Relaxed point defects in LiSnCuBeS4 (I-4)

Each is one defect in a periodic cell, named by the atoms that it adds and removes. Nearby atoms may have rearranged, and its site needn't be the most stable one. Unless it was free, the lattice is the bulk crystal's, which may come from another functional.

Ni in place of one Cu atom (Be6Cu5Li6NiS24Sn6, charge +1, atomic moments summing to 1.8 μB), loosely relaxed in r2SCAN:
48
Lattice="2.6822 -8.0466 -5.2545 2.6822 8.0466 -5.2545 8.0466 -2.6822 5.2545" pbc="T T T"
Cu 5.354 -2.694 -7.897
Be 8.043 0.005 -7.839
Ni 5.363 2.685 -7.731
S 3.915 -4.073 -6.724
S 6.802 -1.295 -6.729
S 3.91 1.223 -6.745
Sn 5.367 -5.318 -5.265
Li 2.683 -2.682 -5.254
Li 8.053 -2.7 -5.275
Sn 10.732 -0.051 -5.262
Li 13.399 -2.68 -5.244
Sn 5.394 -0.021 -5.248
Sn 5.331 5.396 -5.228
S 4.059 -6.741 -3.759
S 6.66 -3.916 -3.786
S 11.998 -3.939 -3.812
S 9.43 -1.451 -3.798
S 4.08 -1.425 -3.797
S 6.64 1.447 -3.804
S 4.074 3.914 -3.807
Be 10.688 -2.737 -2.673
Be 5.405 -2.64 -2.659
Cu 8.045 -5.372 -2.625
Cu 2.679 0.01 -2.626
Cu 8.044 0.011 -2.638
Be 5.354 2.678 -2.63
Be 10.73 2.681 -2.601
Cu 8.049 5.353 -2.633
S 9.496 -9.342 -1.479
S 9.479 -3.977 -1.458
S 4.133 -3.903 -1.475
S 1.244 -1.388 -1.462
S 6.613 -1.385 -1.461
S 9.489 1.396 -1.472
S 6.609 3.95 -1.478
S 6.627 -6.771 -1.438
S 4.103 1.409 -1.449
Li 5.378 -5.363 0.003
Sn 8.053 -2.673 -0.01
Li 5.357 0.006 -0.001
Li 10.71 -0.005 -0.014
Sn 8.041 2.667 -0.016
S 6.791 -4.133 1.45
S 9.359 -6.668 1.487
S 3.949 -1.228 1.469
S 9.333 -1.242 1.456
S 6.762 1.239 1.458
Be 8.047 0 2.612

Ni in place of one Cu atom (Be6Cu5Li6NiS24Sn6, charge -1, atomic moments summing to 1.7 μB), loosely relaxed in r2SCAN:
48
Lattice="2.6822 -8.0466 -5.2545 2.6822 8.0466 -5.2545 8.0466 -2.6822 5.2545" pbc="T T T"
Cu 5.364 -2.708 -7.885
Ni 5.394 2.688 -7.843
S 3.933 1.264 -6.777
S 3.924 -4.108 -6.715
S 6.794 -1.287 -6.732
Li 8.06 -2.666 -5.279
Sn 5.356 0.001 -5.287
Li 8.029 2.677 -5.274
Sn 5.351 -5.373 -5.229
Li 2.681 -2.731 -5.191
Li 13.36 -2.661 -5.197
S 4.051 -6.79 -3.77
S 11.973 -3.954 -3.775
S 6.664 -3.909 -3.826
S 4.095 -1.426 -3.796
S 6.628 1.436 -3.801
S 4.089 3.926 -3.824
S 9.398 -1.504 -3.742
Be 5.354 -8.033 -2.64
Cu 8.022 -5.383 -2.616
Be 5.39 -2.679 -2.648
Be 10.671 -2.718 -2.624
Cu 2.677 0.003 -2.627
Cu 8.051 0.003 -2.629
Be 5.345 2.683 -2.646
S 6.515 -6.72 -1.511
S 4.154 -3.956 -1.5
S 4.118 1.403 -1.453
S 9.467 1.441 -1.467
S 6.601 3.958 -1.479
S 9.486 -4.02 -1.422
S 6.602 -1.399 -1.446
S 1.216 -1.304 -1.398
Li 10.758 0.024 -0.078
Sn 8.104 -8.013 0.019
Sn 2.693 -2.667 -0.048
Sn 8.052 -2.7 -0.007
Li 5.348 -0.01 0.02
Sn 8.01 2.67 0.012
S 6.764 -4.137 1.436
S 9.381 -1.237 1.383
S 3.945 -1.248 1.46
S 6.765 1.215 1.478
S 9.403 -6.51 1.676
Cu 5.363 -2.682 2.608
Be 8.076 -0.066 2.606
Be 8.063 -5.289 2.677
S 6.903 -1.383 3.707

Ni in place of one Cu atom (Be6Cu5Li6NiS24Sn6, atomic moments summing to 0.9 μB), loosely relaxed in r2SCAN:
48
Lattice="2.6822 -8.0466 -5.2545 2.6822 8.0466 -5.2545 8.0466 -2.6822 5.2545" pbc="T T T"
Li 5.364 0.012 -10.465
Cu 5.363 -2.7 -7.88
Be 8.065 -0.023 -7.874
S 3.936 1.272 -6.776
S 3.926 -4.09 -6.701
S 6.808 -1.295 -6.723
Li 8.046 -2.691 -5.266
Sn 5.362 -0.003 -5.282
Sn 5.37 -5.368 -5.233
Li 2.679 -2.694 -5.228
Sn 10.735 -0.001 -5.23
S 6.659 -3.922 -3.788
S 11.996 -3.948 -3.792
S 9.439 -1.453 -3.793
S 4.087 -1.417 -3.802
S 6.639 1.444 -3.812
S 4.081 3.916 -3.811
S 4.101 -6.79 -3.732
Be 5.377 -2.662 -2.652
Ni 2.684 -5.357 -2.622
Cu 8.045 -5.366 -2.61
Be 10.716 -2.706 -2.64
Cu 2.677 0.006 -2.625
Cu 8.041 0.007 -2.64
Be 5.357 2.677 -2.639
Be 10.713 2.698 -2.619
Cu 8.054 5.368 -2.612
S 4.112 -3.942 -1.518
S 1.23 -1.38 -1.453
S 6.609 -1.393 -1.466
S 4.115 1.401 -1.458
S 9.471 1.409 -1.47
S 6.606 3.956 -1.471
S 9.492 -9.328 -1.441
S 6.619 -6.779 -1.449
S 9.487 -3.969 -1.445
Li 5.353 -5.353 -0.03
Sn 2.683 -2.675 -0.018
Sn 8.042 -2.678 -0.001
Li 5.361 0 -0.001
Li 10.731 -0.007 -0.037
Sn 8.026 2.669 0.001
S 9.323 -6.615 1.516
S 6.76 -4.116 1.453
S 3.969 -1.256 1.453
S 9.327 -1.237 1.455
S 6.76 1.234 1.475
Be 8.047 -0.005 2.635
